Relaxed structures from a DFT study of the aqueous cleavage of the Ge-Ge bond of GeH2F-GeH3 (a cluster model of germanium) by water; 3 further explicit waters

They can include metastable forms and fragments. Learned potentials proposed many of the starting structures.

The reactants' complex (1 F, 2 Ge, 13 H and 4 O atoms, singlet), relaxed in B3LYP-D4 in a continuum of water:
20
pbc="F F F"
F -0.916 1.738 -3.848
Ge -0.689 0.531 -2.455
Ge 0.627 1.85 -0.89
O 1.938 -1.232 0.831
O -1.847 -0.58 1.562
O 0.479 -0.339 2.991
O -0.41 -1.276 -0.619
H -2.167 0.266 -2.132
H 0.002 -0.597 -3.235
H 2.077 1.33 -0.856
H 0.026 1.761 0.523
H 0.634 3.321 -1.35
H 2.464 -0.503 0.468
H 1.156 -1.295 0.232
H -2.226 0.305 1.451
H -1.066 -0.454 2.158
H 0.572 -0.978 3.714
H 1.083 -0.666 2.278
H -1.017 -1.053 0.138
H -0.719 -2.128 -0.964

The products' complex (1 F, 2 Ge, 13 H and 4 O atoms, singlet), relaxed in B3LYP-D4 in a continuum of water:
20
pbc="F F F"
F -2.802 2.527 1.865
Ge -1.215 1.708 1.635
Ge 1.681 -1.172 1.318
O 1.149 1.189 -1.575
O 0.353 -1.309 -2.415
O -1.171 1.368 -0.117
O -1.926 -1.099 -0.905
H -0.177 2.782 1.937
H -1.316 0.437 2.471
H 2.246 -1.862 2.573
H 2.614 -1.437 0.124
H 0.279 -1.724 1.014
H 1.903 1.119 -0.97
H 1.594 0.344 1.57
H 0.715 -0.418 -2.181
H 0.189 -1.274 -3.37
H 0.367 1.335 -0.989
H -1.521 0.464 -0.352
H -1.132 -1.266 -1.473
H -1.832 -1.714 -0.161

An intermediate (1 F, 2 Ge, 13 H and 4 O atoms, singlet), relaxed in B3LYP-D4 in a continuum of water:
20
pbc="F F F"
F -2.629 0.774 -0.636
Ge -0.798 1.106 -1.034
Ge -0.171 -1.168 -1.632
O 2.457 0.356 0.88
O 0.327 -0.697 2.28
O -2.308 -0.966 1.444
O 1.551 1.642 -1.313
H -0.463 1.696 0.339
H -1.019 2.129 -2.155
H -1.441 -2.027 -1.787
H 0.73 -1.787 -0.551
H 0.593 -1.148 -2.97
H 2.911 0.939 1.507
H 1.669 0.012 1.371
H 0.243 -0.304 3.161
H -0.6 -0.762 1.943
H -2.435 -1.858 1.088
H -2.54 -0.366 0.701
H 1.967 1.183 -0.535
H 1.958 1.246 -2.099

An intermediate (1 F, 2 Ge, 13 H and 4 O atoms, singlet), relaxed in B3LYP-D4 in a continuum of water:
20
pbc="F F F"
F 0.354 -1.235 -3.877
Ge 0.781 -0.39 -2.133
Ge -1.482 -0.764 -1.315
O 1.267 0.508 -0.318
O -0.696 0.368 2.7
O 1.105 -1.066 1.741
O -0.458 2.013 0.874
H 1.89 -1.436 -1.91
H 1.156 0.909 -2.869
H -1.478 -1.397 0.092
H -2.25 0.573 -1.215
H -2.276 -1.695 -2.256
H 2.139 0.927 -0.381
H 0.23 1.484 0.33
H -0.42 0.751 3.551
H 0.055 -0.311 2.381
H 0.771 -1.926 1.441
H 1.233 -0.508 0.897
H -0.664 1.145 1.946
H -1.256 2.051 0.322

An intermediate (1 F, 2 Ge, 13 H and 4 O atoms, singlet), relaxed in B3LYP-D4 in a continuum of water:
20
pbc="F F F"
F -1.819 -1.573 -0.046
Ge -0.969 -2.022 1.485
Ge 2.306 -0.148 -1.248
O -0.378 1.905 1.601
O 0.258 -0.736 1.705
O -0.065 1.979 -0.945
O -2.147 0.634 -1.665
H -2.01 -1.84 2.58
H -0.331 -3.369 1.165
H 2.342 -1.106 0.04
H 2.292 -1.34 -2.302
H 3.876 0.098 -1.28
H -0.17 2.025 0.079
H -0.148 0.951 1.747
H -2.075 -0.188 -1.137
H 1.025 -0.836 1.099
H 0.276 2.413 2.106
H 0.752 1.336 -1.111
H -2.127 0.348 -2.592
H -0.888 1.471 -1.283
